Relaxed crystal structures

Ca3ZnO4 (P4/mmm), relaxed in r2SCAN+rVV10:
{"group": "P4/mmm", "cell": {"a": 3.323, "c": 9.206}, "sites": [["Ca", "1a", 0, 0, 0], ["Ca", "2h", 0.5, 0.5, 0.2625], ["Zn", "1b", 0, 0, 0.5], ["O", "1c", 0.5, 0.5, 0], ["O", "1d", 0.5, 0.5, 0.5], ["O", "2g", 0, 0, 0.2661]]}
